Relaxed structures from a DFT study of the aqueous cleavage of the Si-O bond of Si(OH)F2-OSiH3 (a cluster model of SiO2) by water (helped by F⁻); 3 further explicit waters

They can include metastable forms and fragments. Learned potentials proposed many of the starting structures.

The reactants' complex (3 F, 12 H, 6 O and 2 Si atoms, charge -1, singlet), relaxed in B3LYP-D4 in a continuum of water:
23
pbc="F F F"
O -1.275 -0.36 -1.372
Si -1.611 1.158 -1.045
F -2.358 1.845 -2.289
F -2.715 1.215 0.117
O -0.365 2.075 -0.649
Si 0.43 3.212 0.25
O 2.192 -0.253 0.459
F 0.945 -1.283 -1.614
O -0.061 -0.154 2.138
O 0.63 -3.516 -0.232
O -1.59 -2.183 0.833
H -0.297 -0.739 -1.497
H 0.318 4.519 -0.437
H -0.176 3.288 1.597
H 1.85 2.808 0.342
H 2.543 0.618 0.221
H 1.773 -0.601 -0.37
H -0.621 -0.862 1.752
H 0.74 -0.148 1.568
H 1.373 -3.571 0.388
H 0.814 -2.709 -0.78
H -1.701 -1.598 0.058
H -0.838 -2.759 0.562

The products' complex (3 F, 12 H, 6 O and 2 Si atoms, charge -1, singlet), relaxed in B3LYP-D4 in a continuum of water:
23
pbc="F F F"
O -1.335 -1.877 -0.376
Si -2.277 -0.607 -0.137
F -3.769 -1.168 0.042
F -1.946 0.073 1.285
O 1.402 -0.154 1.323
Si 1.016 -0.783 2.802
O -2.347 0.52 -1.273
F 1.117 -1.643 -0.696
O -0.23 1.827 -1.954
O 1.488 -0.137 -2.793
O 0.709 2.378 0.568
H -0.328 -1.794 -0.53
H 0.428 0.306 3.616
H 0.051 -1.902 2.67
H 2.233 -1.288 3.491
H -1.515 1.036 -1.561
H 1.366 -0.761 -2.027
H 1.338 -0.752 0.511
H 0.142 2.082 -1.073
H 1.157 -0.617 -3.567
H 0.402 1.153 -2.311
H -0.052 2.636 1.109
H 0.948 1.471 0.88

An intermediate (3 F, 12 H, 6 O and 2 Si atoms, charge -1, singlet), relaxed in B3LYP-D4 in a continuum of water:
23
pbc="F F F"
O 0.361 -1.788 0.134
Si 0.379 -0.951 1.572
F -1.344 -0.926 1.649
F 0.375 -1.755 3.005
O 0.401 0.71 1.6
Si 1.591 1.846 1.54
O -2.641 0.314 -0.464
F 2.089 -1.026 1.574
O 1.356 -0.267 -1.935
O -2.006 -2.264 -1.2
O -0.645 1.616 -1.853
H -2.237 0.042 0.384
H 2.461 1.783 2.74
H 2.427 1.703 0.323
H 0.921 3.169 1.505
H -1.802 -2.345 -2.144
H -1.932 0.826 -0.925
H 1.087 -0.862 -1.194
H 2.207 0.106 -1.658
H -2.342 -1.342 -1.086
H -0.52 -1.991 -0.265
H -0.305 2.415 -1.422
H 0.12 0.988 -1.88

An intermediate (3 F, 12 H, 6 O and 2 Si atoms, charge -1, singlet), relaxed in B3LYP-D4 in a continuum of water:
23
pbc="F F F"
O 0.158 -0.939 -3.191
Si 0.201 -0.463 -1.586
F 1.69 0.298 -1.876
F -1.334 -1.251 -1.31
O -0.48 1.012 -1.126
Si -2.053 1.414 -0.81
O 0.913 -1.378 -0.377
F 0.603 -0.745 3.31
O -0.601 -2.573 1.614
O 1.207 2.434 0.583
O 2.045 0.055 1.589
H -0.632 -1.452 -3.412
H -2.566 0.74 0.407
H -2.936 1.112 -1.962
H -2.062 2.879 -0.575
H 0.289 -1.887 0.192
H 1.746 -0.496 0.813
H -0.27 -1.955 2.3
H -1.547 -2.373 1.537
H 1.901 2.926 0.118
H 0.671 2.012 -0.127
H 1.811 0.983 1.321
H 1.247 -0.353 2.57
